Relaxed structures: Ru(0001) on Bi2O3(−101) (bismite structure)

The metal film is strained to fit the substrate, and the learned potential PET-MAD placed it. DFT then relaxed the substrate's upper half and the film's two nearest planes, with the rest of the film rigid.

The substrate's slab alone (32 Bi and 48 O atoms), relaxed in r2SCAN+rVV10:
80
Lattice="0 8.0783 0 -14.983 0 0 0 0 28.6129" pbc="T T F"
Bi -13.706 2.805 5.5
Bi -6.214 2.805 5.5
Bi -10.606 0.269 5.749
Bi -3.114 0.269 5.749
O -11.28 2.321 5.659
O -3.788 2.321 5.659
Bi -10.44 4.333 5.652
Bi -2.949 4.333 5.652
O -12.871 4.674 5.866
O -5.379 4.674 5.866
Bi -14.774 6.964 5.895
Bi -7.282 6.964 5.895
O -8.316 3.661 6.013
O -0.825 3.661 6.013
O -8.345 0.761 6.081
O -0.854 0.761 6.081
O -12.821 7.915 6.366
O -5.329 7.915 6.366
O -9.464 6.319 6.51
O -1.972 6.319 6.51
O -13.873 2.402 7.571
O -6.381 2.402 7.571
O -10.638 0.461 7.842
O -3.147 0.461 7.842
Bi -8.614 2.328 7.797
Bi -1.123 2.328 7.797
O -10.485 4.21 7.813
O -2.994 4.21 7.813
O -14.635 6.73 7.961
O -7.144 6.73 7.961
Bi -13.15 4.733 8.411
Bi -5.659 4.733 8.411
Bi -12.707 0.233 8.463
Bi -5.216 0.233 8.463
Bi -9.391 5.94 8.602
Bi -1.9 5.94 8.602
O -7.775 4.432 9.211
O -0.283 4.432 9.211
O -12.043 6.463 9.43
O -4.551 6.463 9.43
O -8.589 1.708 10.416
O -1.098 1.703 10.42
O -12.583 3.846 10.44
O -5.091 3.844 10.441
Bi -10.784 1.883 11.071
Bi -3.301 1.898 11.065
Bi -14.801 3.412 11.274
Bi -7.309 3.416 11.276
Bi -7.744 7.868 11.296
Bi -0.249 7.866 11.293
Bi -11.805 5.52 11.649
O -13.55 1.344 11.689
O -6.061 1.341 11.685
Bi -4.312 5.528 11.654
O -9.931 3.78 11.814
O -2.436 3.784 11.814
O -2.419 7.833 11.831
O -9.92 7.866 11.829
O -14.049 5.765 11.996
O -6.557 5.766 11.994
O -11.085 1.778 13.171
O -3.594 1.771 13.159
O -7.673 0.034 13.401
O -0.185 0.041 13.4
O -12.257 4.388 13.545
O -4.761 4.39 13.545
O -7.665 3.567 13.675
O -0.163 3.559 13.678
O -12.256 7.363 13.712
O -4.759 7.356 13.705
Bi -13.26 1.182 13.77
Bi -5.76 1.174 13.765
O -9.408 5.802 13.818
O -1.897 5.796 13.84
Bi -9.929 3.774 13.974
Bi -2.432 3.773 13.973
Bi -10.048 7.808 13.956
Bi -2.543 7.798 13.955
Bi -14.072 5.425 14.069
Bi -6.588 5.43 14.067

The substrate's slab alone (32 Bi and 48 O atoms), relaxed in r2SCAN+rVV10:
80
Lattice="0 8.0783 0 -14.983 0 0 0 0 28.6129" pbc="T T F"
Bi -13.706 2.805 5.5
Bi -6.214 2.805 5.5
Bi -10.606 0.269 5.749
Bi -3.114 0.269 5.749
O -11.28 2.321 5.659
O -3.788 2.321 5.659
Bi -10.44 4.333 5.652
Bi -2.949 4.333 5.652
O -12.871 4.674 5.866
O -5.379 4.674 5.866
Bi -14.774 6.964 5.895
Bi -7.282 6.964 5.895
O -8.316 3.661 6.013
O -0.825 3.661 6.013
O -8.345 0.761 6.081
O -0.854 0.761 6.081
O -12.821 7.915 6.366
O -5.329 7.915 6.366
O -9.464 6.319 6.51
O -1.972 6.319 6.51
O -13.873 2.402 7.571
O -6.381 2.402 7.571
O -10.638 0.461 7.842
O -3.147 0.461 7.842
Bi -8.614 2.328 7.797
Bi -1.123 2.328 7.797
O -10.485 4.21 7.813
O -2.994 4.21 7.813
O -14.635 6.73 7.961
O -7.144 6.73 7.961
Bi -13.15 4.733 8.411
Bi -5.659 4.733 8.411
Bi -12.707 0.233 8.463
Bi -5.216 0.233 8.463
Bi -9.391 5.94 8.602
Bi -1.9 5.94 8.602
O -7.775 4.432 9.211
O -0.283 4.432 9.211
O -12.043 6.463 9.43
O -4.551 6.463 9.43
O -8.629 1.769 10.449
O -1.137 1.769 10.448
O -12.546 3.872 10.458
O -5.054 3.872 10.458
Bi -10.925 2.158 10.993
Bi -3.434 2.158 10.993
Bi -7.816 7.912 11.227
Bi -0.324 7.911 11.227
Bi -14.813 3.437 11.278
Bi -7.321 3.437 11.278
O -13.487 1.413 11.627
O -5.996 1.413 11.627
Bi -11.858 5.696 11.711
Bi -4.367 5.696 11.711
O -9.959 3.947 11.803
O -2.468 3.946 11.803
O -9.905 7.69 11.802
O -2.413 7.691 11.802
O -14.124 5.804 12.005
O -6.632 5.804 12.005
O -11.046 1.825 13.065
O -3.555 1.825 13.065
O -7.685 0.143 13.322
O -0.193 0.143 13.322
O -12.265 4.443 13.55
O -4.773 4.443 13.55
O -12.229 7.394 13.615
O -4.738 7.394 13.615
Bi -13.237 1.202 13.698
Bi -5.745 1.202 13.698
O -7.689 3.573 13.672
O -0.197 3.573 13.672
Bi -10.001 7.859 13.898
Bi -2.509 7.859 13.898
Bi -9.993 3.821 13.973
Bi -2.502 3.821 13.973
O -9.342 5.834 14.002
O -1.851 5.834 14.002
Bi -14.183 5.434 14.077
Bi -6.692 5.434 14.077

The strained film alone (72 Ru atoms), relaxed in r2SCAN+rVV10:
72
Lattice="0 8.0783 0 -14.983 0 0 0 0 28.6129" pbc="T T F"
Ru -13.018 0.031 16.369
Ru -8.024 0.031 16.369
Ru -3.029 0.031 16.369
Ru -10.521 1.377 16.369
Ru -5.526 1.377 16.369
Ru -0.532 1.377 16.369
Ru -13.018 2.724 16.369
Ru -8.024 2.724 16.369
Ru -3.029 2.724 16.369
Ru -10.521 4.07 16.369
Ru -5.527 4.07 16.369
Ru -0.532 4.07 16.369
Ru -13.018 5.416 16.369
Ru -8.024 5.416 16.369
Ru -3.029 5.416 16.369
Ru -10.521 6.763 16.369
Ru -5.526 6.763 16.369
Ru -0.532 6.763 16.369
Ru -11.389 0.031 18.369
Ru -6.395 0.031 18.369
Ru -1.4 0.031 18.369
Ru -13.886 1.377 18.369
Ru -8.892 1.377 18.369
Ru -3.897 1.377 18.369
Ru -11.389 2.724 18.369
Ru -6.395 2.724 18.369
Ru -1.4 2.724 18.369
Ru -13.886 4.07 18.369
Ru -8.892 4.07 18.369
Ru -3.897 4.07 18.369
Ru -11.389 5.417 18.369
Ru -6.395 5.417 18.369
Ru -1.4 5.417 18.369
Ru -13.886 6.763 18.369
Ru -8.892 6.763 18.369
Ru -3.897 6.763 18.369
Ru -13.026 0.032 20.448
Ru -8.032 0.032 20.448
Ru -3.038 0.032 20.448
Ru -10.529 1.378 20.448
Ru -5.535 1.378 20.448
Ru -0.541 1.378 20.448
Ru -13.026 2.725 20.448
Ru -8.032 2.725 20.448
Ru -3.038 2.725 20.448
Ru -10.529 4.071 20.448
Ru -5.535 4.071 20.448
Ru -0.541 4.071 20.448
Ru -13.026 5.418 20.448
Ru -8.032 5.418 20.448
Ru -3.038 5.418 20.448
Ru -10.529 6.764 20.448
Ru -5.535 6.764 20.448
Ru -0.541 6.764 20.448
Ru -11.362 0.032 22.575
Ru -6.367 0.032 22.575
Ru -1.373 0.032 22.575
Ru -13.859 1.378 22.575
Ru -8.864 1.378 22.575
Ru -3.87 1.378 22.575
Ru -11.362 2.725 22.575
Ru -6.367 2.725 22.575
Ru -1.373 2.725 22.575
Ru -13.859 4.071 22.575
Ru -8.864 4.071 22.575
Ru -3.87 4.071 22.575
Ru -11.362 5.418 22.575
Ru -6.367 5.418 22.575
Ru -1.373 5.418 22.575
Ru -13.859 6.764 22.575
Ru -8.864 6.764 22.575
Ru -3.87 6.764 22.575
